Relaxed point defects in AgHgSbSe2 (P21/m)

Each is one defect in a periodic cell, named by the atoms that it adds and removes. Nearby atoms may have rearranged, and its site needn't be the most stable one. Unless it was free, the lattice is the bulk crystal's, which may come from another functional.

One Hg vacancy (Ag10Hg9Sb10Se20, charge +2), relaxed in r2SCAN+rVV10:
49
Lattice="6.4962 0 -9.0543 -4.7999 5.6948 -8.6727 5.6481 11.3897 -0.1908" pbc="T T T"
Ag 2.214 7.184 -16.454
Se 7.736 15.894 -16.449
Sb 5.68 10.359 -14.819
Sb 5.926 16.024 -14.633
Se 6.539 12.935 -14.456
Se 0.967 7.239 -14.027
Se 7.136 9.936 -12.65
Se 1.92 4.225 -12.42
Se 1.763 9.919 -12.325
Sb 8.033 12.477 -12.294
Sb 2.401 12.569 -12.067
Sb 2.305 6.855 -11.787
Se 6.127 7.044 -10.555
Se 6.226 12.841 -10.505
Se 0.489 12.906 -10.373
Ag 6.236 4.252 -10.215
Se 0.278 6.947 -10.217
Ag 6.241 9.967 -10.156
Hg 9.209 9.99 -10.075
Ag 0.604 4.229 -10.019
Ag 0.582 9.992 -9.93
Hg 3.512 9.933 -9.666
Hg 3.547 15.397 -9.661
Hg 3.553 4.123 -9.513
Hg 9.413 7.342 -8.423
Hg 3.963 1.297 -8.222
Hg 3.688 7.154 -8.184
Hg 3.837 12.697 -8.162
Ag 6.68 7.066 -7.948
Ag 6.85 12.82 -7.91
Ag 1.064 12.773 -7.831
Se 6.839 4.221 -7.56
Ag 0.91 7.132 -7.59
Se 6.872 9.962 -7.619
Se 1.144 9.878 -7.362
Se 1.128 4.385 -7.34
Sb 4.99 4.466 -5.773
Sb 5.033 10.206 -5.842
Sb -0.87 4.403 -5.713
Se 5.635 7.127 -5.492
Se 5.643 12.858 -5.528
Se -0.653 7.125 -5.357
Se 6.665 9.959 -3.8
Se 0.736 4.204 -3.651
Sb 1.23 6.892 -3.516
Sb 1.736 1.209 -3.361
Se 0.111 1.412 -1.371
Ag 5.491 10.013 -1.356
Hg 2.647 4.541 -0.955

Hg in place of one Ag atom (Ag9Hg11Sb10Se20, charge +1), loosely relaxed in r2SCAN+rVV10:
50
Lattice="6.4962 0 -9.0543 -4.7999 5.6948 -8.6727 5.6481 11.3897 -0.1908" pbc="T T T"
Hg 4.709 12.758 -17.126
Hg 2.047 7.15 -16.553
Se 7.682 15.739 -16.407
Sb 5.839 9.954 -14.618
Sb 5.852 15.638 -14.577
Se 6.403 12.855 -14.467
Se 0.512 7.122 -14.08
Se 7.439 9.973 -12.533
Se 1.801 9.957 -12.366
Sb 8.019 12.81 -12.38
Se 1.856 4.266 -12.338
Sb 2.342 7.103 -12.203
Sb 2.379 12.728 -12.143
Se 6.155 7.071 -10.624
Se 6.176 12.834 -10.601
Se 0.461 12.743 -10.429
Ag 6.162 4.297 -10.27
Se 0.57 7.122 -10.347
Ag 6.178 10.004 -10.127
Ag 0.532 4.253 -9.969
Ag 0.51 9.923 -9.937
Hg 9.108 9.885 -9.825
Hg 3.458 10 -9.644
Hg 3.467 15.699 -9.591
Hg 3.488 4.244 -9.536
Hg 3.808 1.343 -8.31
Hg 3.875 7.149 -8.32
Hg 3.846 12.877 -8.283
Hg -1.705 7.167 -8.202
Ag 6.79 7.248 -8.042
Ag 6.759 12.832 -7.939
Ag 1.128 12.704 -7.82
Ag 1.188 7.04 -7.717
Se 6.828 4.228 -7.571
Se 6.802 10.029 -7.499
Se 1.103 4.225 -7.337
Se 1.206 9.902 -7.316
Sb 4.982 4.347 -5.755
Sb 4.972 9.979 -5.697
Se 5.636 7.091 -5.611
Sb -0.66 4.235 -5.47
Se 5.491 12.788 -5.512
Se -0.199 7.128 -5.388
Se 6.628 9.937 -3.656
Se 1.142 4.269 -3.571
Sb 1.496 7.153 -3.354
Sb 1.476 1.361 -3.264
Se -0.431 1.468 -1.547
Ag 5.33 9.819 -1.288
Hg 2.589 4.292 -0.767

Se in place of one Sb atom (Ag10Hg10Sb9Se21, charge +3), loosely relaxed in r2SCAN+rVV10:
50
Lattice="6.4962 0 -9.0543 -4.7999 5.6948 -8.6727 5.6481 11.3897 -0.1908" pbc="T T T"
Ag 2.159 7.294 -16.5
Se 7.751 15.884 -16.467
Sb 5.737 10.098 -14.703
Se 6.365 12.711 -14.54
Sb 6.052 15.87 -14.528
Se 0.994 7.093 -13.999
Se 7.377 9.798 -12.701
Sb 8.072 12.712 -12.5
Se 2.118 4.033 -12.368
Se 1.808 10.054 -12.335
Sb 2.29 12.697 -12.214
Se 2.464 7.023 -12.105
Se 6.189 12.779 -10.728
Se 5.895 7.031 -10.4
Se 0.5 12.821 -10.361
Se 1.037 6.992 -10.315
Ag 6.333 9.946 -10.253
Ag 6.334 4.078 -10.068
Ag 0.77 4.15 -10.035
Ag 0.738 9.866 -9.927
Hg 9.221 10.028 -9.934
Hg 3.606 15.6 -9.862
Hg 3.626 9.831 -9.582
Hg -2.036 10.038 -9.518
Hg 3.637 4.329 -9.342
Hg 9.263 7.147 -8.524
Hg -1.725 7.103 -8.422
Hg 3.762 12.8 -8.356
Ag 6.868 12.982 -8.242
Hg 4.001 1.385 -8.079
Hg 3.52 7.084 -8.08
Ag 6.477 7.199 -7.882
Ag 0.969 13.117 -7.82
Se 6.943 9.944 -7.679
Se 6.919 4.304 -7.457
Se 0.924 4.621 -7.347
Se 1.173 9.707 -7.337
Ag 0.911 7.176 -7.109
Sb 4.991 10.441 -6.089
Se 5.888 12.934 -5.786
Sb 4.98 4.512 -5.739
Sb -0.894 4.264 -5.462
Se 5.279 7.181 -5.467
Se -0.821 6.958 -4.965
Se 6.458 10.013 -3.942
Se 0.854 4.136 -3.515
Sb 1.554 1.229 -3.272
Sb 1.131 6.97 -3.259
Se -0.329 1.275 -1.53
Ag 5.452 9.874 -1.404
